Relaxed surfaces of TiSi2 (Fddd)

Miller indices refer to the conventional cell with roughly a = 4.8 Å, b = 8.3 Å, c = 8.6 Å. A slab's termination, or an adsorbate's site, needn't be the most stable one. Unless it was free, the lattice is the bulk crystal's, which may come from another functional.

A (111) slab with OH added as an adsorbate (HOSi36Ti18), relaxed in RPBE with the first 27 atoms held:
56
Lattice="-6.0293 4.7842 0 -8.4132 -4.7842 0 0 0 25.7013" pbc="T T F"
Si -8.323 -3.22 6.409
Si -9.538 1.564 6.409
Si -4.724 1.564 6.409
Si -10.844 -0.381 7.05
Si -6.03 -0.381 7.05
Si -1.216 -0.381 7.05
Ti -10.797 -2.873 7.392
Ti -5.982 -2.873 7.392
Ti -7.198 1.912 7.392
Ti -13.204 -0.889 8.176
Ti -8.389 -0.889 8.176
Ti -3.575 -0.889 8.176
Si -8.411 -3.446 8.778
Si -9.626 1.338 8.778
Si -4.812 1.338 8.778
Si -10.822 -1.486 9.547
Si -6.008 -1.486 9.547
Si -7.223 3.298 9.547
Si -11.972 0.742 9.838
Si -7.158 0.742 9.838
Si -2.344 0.742 9.838
Si -8.347 -2.05 10.802
Si -9.562 2.734 10.802
Si -4.748 2.734 10.802
Ti -8.408 -4.628 11.146
Ti -9.624 0.156 11.146
Ti -4.809 0.156 11.146
Ti -5.947 -2.686 12.044
Ti -10.754 -2.684 12.055
Ti -7.158 2.102 12.056
Si -12.027 -0.461 12.424
Si -7.219 -0.475 12.395
Si -2.407 -0.48 12.407
Si -8.396 -3.269 13.361
Si -9.628 1.512 13.356
Si -4.807 1.508 13.37
Si -9.562 -1.045 13.649
Si -4.754 -1.047 13.647
Si -5.958 3.74 13.662
Si -7.164 0.917 14.425
Si -2.343 0.919 14.423
Si -11.975 0.931 14.493
Ti -11.999 -1.636 15.043
Ti -7.186 -1.636 15.01
Ti -8.411 3.141 15.035
Ti -8.306 -4.446 15.828
Ti -9.593 0.328 15.795
Ti -4.776 0.292 15.822
Si -4.821 -2.269 16.148
Si -5.943 2.608 16.135
Si -9.542 -2.168 16.153
Si -7.257 0.673 16.797
Si -2.409 0.655 16.785
Si -12.019 0.51 17.071
O -12.013 0.24 18.739
H -11.16 0.362 19.187

A (111) slab with OH added as an adsorbate (HOSi36Ti18), relaxed in RPBE with the first 27 atoms held:
56
Lattice="-6.0293 4.7842 0 -8.4132 -4.7842 0 0 0 25.7013" pbc="T T F"
Si -8.323 -3.22 6.409
Si -9.538 1.564 6.409
Si -4.724 1.564 6.409
Si -10.844 -0.381 7.05
Si -6.03 -0.381 7.05
Si -1.216 -0.381 7.05
Ti -10.797 -2.873 7.392
Ti -5.982 -2.873 7.392
Ti -7.198 1.912 7.392
Ti -13.204 -0.889 8.176
Ti -8.389 -0.889 8.176
Ti -3.575 -0.889 8.176
Si -8.411 -3.446 8.778
Si -9.626 1.338 8.778
Si -4.812 1.338 8.778
Si -10.822 -1.486 9.547
Si -6.008 -1.486 9.547
Si -7.223 3.298 9.547
Si -11.972 0.742 9.838
Si -7.158 0.742 9.838
Si -2.344 0.742 9.838
Si -8.347 -2.05 10.802
Si -9.562 2.734 10.802
Si -4.748 2.734 10.802
Ti -8.408 -4.628 11.146
Ti -9.624 0.156 11.146
Ti -4.809 0.156 11.146
Ti -5.951 -2.686 12.047
Ti -10.762 -2.684 12.062
Ti -7.159 2.1 12.052
Si -12.032 -0.469 12.407
Si -7.222 -0.474 12.404
Si -2.411 -0.481 12.398
Si -8.418 -3.271 13.368
Si -9.604 1.514 13.355
Si -4.805 1.51 13.362
Si -9.556 -1.029 13.632
Si -4.744 -1.048 13.634
Si -5.957 3.744 13.657
Si -7.141 0.934 14.442
Si -2.328 0.897 14.431
Si -11.999 0.935 14.456
Ti -11.99 -1.636 15.023
Ti -7.178 -1.615 14.979
Ti -8.401 3.143 15.036
Ti -8.376 -4.477 15.848
Ti -9.555 0.307 15.818
Ti -4.779 0.295 15.802
Si -9.53 -2.197 16.095
Si -4.81 -2.241 16.119
Si -5.955 2.577 16.114
Si -11.912 0.422 16.808
Si -7.249 0.634 16.823
Si -2.469 0.68 16.805
O -13.252 0.527 17.914
H -7.344 -3.378 18.317

A (131) slab with OH added as an adsorbate (HOSi32Ti16), relaxed in RPBE with the first 24 atoms held:
50
Lattice="3.5554 7.572 0 -6.3167 7.572 0 0 0 22.2883" pbc="T T F"
Si 1.213 3.678 6.136
Si -0.168 11.25 6.136
Ti 0.079 1.119 6.193
Si -2.556 6.155 6.165
Si 2.381 6.155 6.165
Ti -1.302 8.691 6.193
Ti -1.232 3.973 6.749
Si -5.019 6.45 6.663
Si -0.083 6.45 6.663
Ti -2.613 11.545 6.749
Si -3.784 9.152 6.755
Si 1.152 9.152 6.755
Si -2.514 7.612 8.372
Si 2.422 7.612 8.372
Si 0.09 2.647 8.483
Ti -3.712 5.15 8.452
Ti 1.224 5.15 8.452
Si -1.29 10.219 8.483
Si -2.398 2.965 8.978
Si -1.239 5.534 9.031
Ti -4.986 8.025 8.968
Ti -0.05 8.025 8.968
Si -3.778 10.537 8.978
Si -2.619 13.105 9.031
Ti -1.142 1.65 10.811
Si 0.048 4.141 10.767
Si -3.723 6.729 10.825
Si 1.213 6.718 10.821
Ti -2.518 9.237 10.821
Si -1.32 11.721 10.762
Ti -2.413 4.537 11.338
Si -1.277 7.039 11.311
Ti -3.789 12.089 11.292
Si -2.654 14.595 11.324
Si -4.995 9.626 11.425
Si -0.044 9.636 11.424
Ti 0.047 5.712 13.043
Si 1.225 8.084 13.034
Si -1.103 3.236 13.111
Si -3.718 8.115 13.06
Si -2.479 10.823 13.145
Ti -1.325 13.269 13.051
Si 1.416 3.562 13.581
Si 2.544 5.911 13.639
Ti -1.255 8.566 13.6
Si -0.005 11.099 13.631
Si -2.398 6.024 13.662
Ti 0.116 1.024 13.828
O 0.074 1.098 15.646
H -0.008 1.636 16.443

A (131) slab with OH added as an adsorbate (HOSi32Ti16), relaxed in RPBE with the first 24 atoms held:
50
Lattice="3.5554 7.572 0 -6.3167 7.572 0 0 0 22.2883" pbc="T T F"
Si 1.213 3.678 6.136
Si -0.168 11.25 6.136
Ti 0.079 1.119 6.193
Si -2.556 6.155 6.165
Si 2.381 6.155 6.165
Ti -1.302 8.691 6.193
Ti -1.232 3.973 6.749
Si -5.019 6.45 6.663
Si -0.083 6.45 6.663
Ti -2.613 11.545 6.749
Si -3.784 9.152 6.755
Si 1.152 9.152 6.755
Si -2.514 7.612 8.372
Si 2.422 7.612 8.372
Si 0.09 2.647 8.483
Ti -3.712 5.15 8.452
Ti 1.224 5.15 8.452
Si -1.29 10.219 8.483
Si -2.398 2.965 8.978
Si -1.239 5.534 9.031
Ti -4.986 8.025 8.968
Ti -0.05 8.025 8.968
Si -3.778 10.537 8.978
Si -2.619 13.105 9.031
Ti -1.117 1.683 10.797
Si 0.048 4.186 10.782
Si -3.699 6.705 10.813
Si 1.217 6.707 10.783
Ti -2.509 9.226 10.811
Si -1.335 11.723 10.754
Ti -2.425 4.524 11.349
Si -1.248 7.013 11.348
Si -0.042 9.623 11.338
Ti -3.791 12.119 11.343
Si -2.641 14.624 11.329
Si -4.968 9.663 11.456
Si 1.316 8.195 12.911
Si -3.706 8.12 12.96
Ti -1.284 13.248 13.031
Si -2.554 10.794 13.136
Si -1.033 3.233 13.153
Ti 0.03 5.795 13.245
Ti 0.15 1.007 13.608
Si 2.597 6.042 13.627
Ti -1.189 8.499 13.604
Si -0.174 10.837 13.601
Si 1.373 3.556 13.674
Si -2.413 5.085 14.042
O -0.561 7.157 14.899
H -1.153 6.701 15.525
